Relaxed structures from a DFT study of these cases:
- the sublimation Al2(NHtBu)2(NMe2)4(s) → Al2(NHtBu)2(NMe2)4(g); molecular crystal, 2 formula units per primitive cell
- the sublimation 1/2 Al2(NHtBu)2(NMe2)4(s) → AlC8H22N3(g); molecular crystal, 2 formula units per primitive cell
- solid Al2(NHtBu)2(NMe2)4; molecular crystal, 2 formula units per primitive cell
- gaseous Al2(NHtBu)2(NMe2)4; 2 formula units per primitive cell
- gaseous AlC8H22N3, the monomer of Al2(NHtBu)2(NMe2)4; 2 formula units per primitive cell

They can include metastable forms, forms that only their symmetry keeps from distorting, and reference structures, such as a clean host or a free molecule. Many lattices were held, and may come from another functional.

The crystal (AlC8H22N3), relaxed in rev-vdW-DF2 with the lattice free:
{"group": "P2_1/c", "cell": {"a": 8.595, "b": 15.509, "c": 9.524, "beta": 118.72}, "sites": [["Al", "4e", 0.3997, 0.5231, 0.3339], ["C", "4e", 0.0577, 0.0992, 0.8299], ["C", "4e", 0.1694, 0.6626, 0.3362], ["C", "4e", 0.2339, 0.0556, 0.5264], ["C", "4e", 0.2422, 0.6664, 0.1252], ["C", "4e", 0.2439, 0.1433, 0.1163], ["C", "4e", 0.2476, 0.1159, 0.9633], ["C", "4e", 0.3346, 0.1866, 0.9124], ["C", "4e", 0.4585, 0.5889, 0.8277], ["H", "4e", 0.0041, 0.5465, 0.6359], ["H", "4e", 0.0252, 0.6573, 0.6938], ["H", "4e", 0.0258, 0.672, 0.2519], ["H", "4e", 0.0558, 0.0803, 0.7176], ["H", "4e", 0.101, 0.6784, 0.0356], ["H", "4e", 0.1265, 0.0145, 0.5207], ["H", "4e", 0.1641, 0.2023, 0.0951], ["H", "4e", 0.179, 0.6277, 0.4411], ["H", "4e", 0.1848, 0.0924, 0.1569], ["H", "4e", 0.1905, 0.1241, 0.518], ["H", "4e", 0.2263, 0.728, 0.3789], ["H", "4e", 0.2459, 0.0427, 0.4171], ["H", "4e", 0.2593, 0.2471, 0.8901], ["H", "4e", 0.2838, 0.5111, 0.5231], ["H", "4e", 0.3042, 0.6316, 0.0639], ["H", "4e", 0.3066, 0.7309, 0.1609], ["H", "4e", 0.3291, 0.5739, 0.7234], ["H", "4e", 0.338, 0.1682, 0.8022], ["H", "4e", 0.3788, 0.1564, 0.2142], ["H", "4e", 0.4451, 0.5764, 0.9364], ["H", "4e", 0.4715, 0.1986, 0.0075], ["H", "4e", 0.4798, 0.6597, 0.8252], ["N", "4e", 0.2571, 0.6174, 0.261], ["N", "4e", 0.353, 0.0339, 0.995], ["N", "4e", 0.3992, 0.0384, 0.671]]}

A free molecule (2 Al, 16 C, 44 H and 6 N atoms), relaxed in rev-vdW-DF2:
68
pbc="F F F"
H 2.501 3.3 -1.938
H 0.743 3.629 -1.849
H 1.5 3.208 -3.411
H 2.205 0.904 -3.819
H 1.99 -0.331 -2.557
H 3.237 0.925 -2.365
H -2.975 2.248 -2.645
H -1.258 2.399 -3.131
H -2.096 3.772 -2.356
H -2.596 3.677 0.034
H -2.153 2.238 0.981
H -3.5 2.155 -0.179
H -2.501 -3.3 1.938
H -0.743 -3.629 1.849
H -1.5 -3.208 3.411
H -2.205 -0.904 3.819
H -1.99 0.331 2.557
H -3.237 -0.925 2.365
H 2.975 -2.248 2.645
H 1.258 -2.399 3.131
H 2.096 -3.772 2.356
H 2.596 -3.677 -0.034
H 2.153 -2.238 -0.981
H 3.5 -2.155 0.179
H 2.903 0.005 1.114
H 3.622 1.584 1.543
H 2.785 1.381 -0.023
H 1.291 3.363 0.526
H 2.107 3.572 2.098
H 0.336 3.373 2.034
H 0.504 1.404 3.66
H 2.274 1.609 3.72
H 1.576 0.028 3.282
H -2.903 -0.005 -1.114
H -3.622 -1.584 -1.543
H -2.785 -1.381 0.023
H -1.291 -3.363 -0.526
H -2.107 -3.572 -2.098
H -0.336 -3.373 -2.034
H -0.504 -1.404 -3.66
H -2.274 -1.609 -3.72
H -1.576 -0.028 -3.282
H -0.532 1.189 1.494
H 0.532 -1.189 -1.494
N 1.227 1.585 -2.06
N -1.549 2.181 -1.051
N -1.227 -1.585 2.06
N 1.549 -2.181 1.051
C 1.503 2.986 -2.322
C 2.197 0.74 -2.72
C -1.986 2.666 -2.349
C -2.48 2.573 -0.017
C -1.503 -2.986 2.322
C -2.197 -0.74 2.72
C 1.986 -2.666 2.349
C 2.48 -2.573 0.017
C 2.774 1.096 1.04
C 1.288 3.047 1.581
C 1.453 1.117 3.176
C -2.774 -1.096 -1.04
C -1.288 -3.047 -1.581
C -1.453 -1.117 -3.176
C 1.46 1.528 1.698
C -1.46 -1.528 -1.698
N 0.308 0.852 1
N -0.308 -0.852 -1
Al -0.094 1.103 -0.911
Al 0.094 -1.103 0.911

A free molecule (1 Al, 8 C, 22 H and 3 N atoms), relaxed in rev-vdW-DF2:
34
pbc="F F F"
H 0.067 -2.12 0.115
H -0.147 3.694 -0.536
H -1.486 2.727 -1.211
H -0.182 3.319 -2.28
H 2.091 2.294 -2.053
H 2.32 0.958 -0.893
H 2.11 2.632 -0.302
H -2.718 -0.408 -3.404
H -1.765 1.054 -3.038
H -3.452 0.916 -2.461
H -3.944 -0.759 -0.642
H -2.578 -1.67 0.062
H -3.157 -2.05 -1.587
H 1.502 1.01 1.507
H 1.727 0.285 3.117
H 0.081 0.542 2.481
H -0.472 -1.882 2.87
H 1.167 -2.177 3.521
H 0.552 -3.168 2.175
H 2.602 -2.539 0.78
H 3.215 -1.561 2.142
H 3.011 -0.824 0.527
N 0.34 1.681 -1.018
N -2.021 -0.257 -1.402
N 0.289 -1.158 0.38
Al -0.437 0.11 -0.652
C -0.401 2.904 -1.274
C 1.774 1.898 -1.066
C -2.507 0.355 -2.626
C -2.963 -1.226 -0.869
C 1.11 0.257 2.206
C 0.561 -2.151 2.602
C 2.578 -1.539 1.242
C 1.129 -1.145 1.587
